Relaxed surfaces of Ac2CoN2 (I4/mmm)

Miller indices refer to the conventional cell with roughly a = 3.9 Å, c = 12.5 Å. A slab's termination, or an adsorbate's site, needn't be the most stable one. Unless it was free, the lattice is the bulk crystal's, which may come from another functional.

A (001) slab (8 Ac, 4 Co and 8 N atoms, net moment 4.8 μB), relaxed in PBEsol:
20
Lattice="3.8858 0 0 0 7.7716 0 0 0 25.5259" pbc="T T F"
Ac 2.473 2.277 7.674
Ac 1.414 6.163 7.674
N 0.485 3.801 8.011
N 3.402 7.687 8.011
Co 3.729 0.011 9.765
Co 0.158 3.897 9.765
Ac 1.907 1.924 11.407
Ac 1.98 5.809 11.407
N 0.006 3.881 11.578
N 3.881 7.767 11.578
N 1.949 1.929 13.941
N 1.938 5.815 13.941
Ac 0.037 0.001 14.112
Ac 3.85 3.887 14.112
Co 2.101 1.914 15.754
Co 1.786 5.799 15.754
N 2.428 2.01 17.508
N 1.459 5.896 17.508
Ac 0.53 3.534 17.845
Ac 3.357 7.419 17.845

A (110) slab (8 Ac, 4 Co and 8 N atoms, net moment 5.1 μB), relaxed in PBEsol:
20
Lattice="5.4954 0 0 -2.7477 6.083 0 0 0 24.043" pbc="T T F"
Co 0 0 8
Ac 2.748 1.787 7.969
Ac 0 4.296 7.969
N 0 1.818 8.072
N 2.748 4.265 8.072
Co 2.748 0 10.528
N 2.748 1.836 10.53
N 0 4.247 10.53
Ac 0 1.715 10.693
Ac 2.748 4.368 10.693
Ac 2.748 1.715 13.35
Ac 0 4.368 13.35
Co 0 0 13.516
N 0 1.836 13.513
N 2.748 4.247 13.513
Co 2.748 0 16.043
N 2.748 1.818 15.971
N 0 4.265 15.971
Ac 0 1.787 16.074
Ac 2.748 4.296 16.074

A (211) slab (12 Ac, 6 Co and 12 N atoms, net moment 7.5 μB), relaxed in PBEsol:
30
Lattice="6.6748 0 0 3.2815 7.9989 0 0 0 25.6328" pbc="T T F"
Ac 6.943 3.194 8.046
N 2.532 4.15 8.476
Co 4.239 4.727 8.618
N 5.983 5.283 8.926
Ac 8.279 6.395 9.205
Ac 4.891 7.645 9.705
N 3.858 0.6 10.171
Co 5.513 1.346 10.173
N 7.183 2.13 10.289
Ac 2.855 3.032 10.748
Ac 5.938 4.41 11.451
N 8.264 5.432 11.625
Co 3.262 6.135 11.885
N 4.943 6.836 12.124
Ac 7.251 7.787 12.637
Ac 7.118 1.14 12.996
N 2.751 2.091 13.508
Co 4.433 2.792 13.748
N 6.105 3.495 14.008
Ac 8.43 4.517 14.182
Ac 4.839 5.895 14.884
N 7.186 6.797 15.343
N 0.555 0.328 15.462
Co 8.856 7.581 15.46
Ac 2.803 1.282 15.928
Ac 6.09 2.532 16.427
N 1.711 3.644 16.707
Co 3.455 4.2 17.015
N 5.162 4.777 17.157
Ac 7.426 5.733 17.587

A (101) slab (6 Ac, 3 Co and 6 N atoms, net moment 3.6 μB), relaxed in PBEsol:
15
Lattice="3.8858 0 0 -1.9429 6.3858 0 0 0 25.8523" pbc="T T F"
Ac 1.944 1.029 8.05
N 1.944 3.333 8.893
Co 1.943 5.105 9.174
N 0.001 0.548 9.578
Ac 0.001 3.003 10.524
Ac 0 6.248 11.628
N 1.943 2.258 12.451
Co 1.943 4.021 12.926
N 1.942 5.784 13.402
Ac 0 1.794 14.224
Ac -0.001 5.039 15.329
N 1.942 1.109 16.275
Co 1.942 2.938 16.679
N 1.942 4.71 16.959
Ac -0.001 0.628 17.803
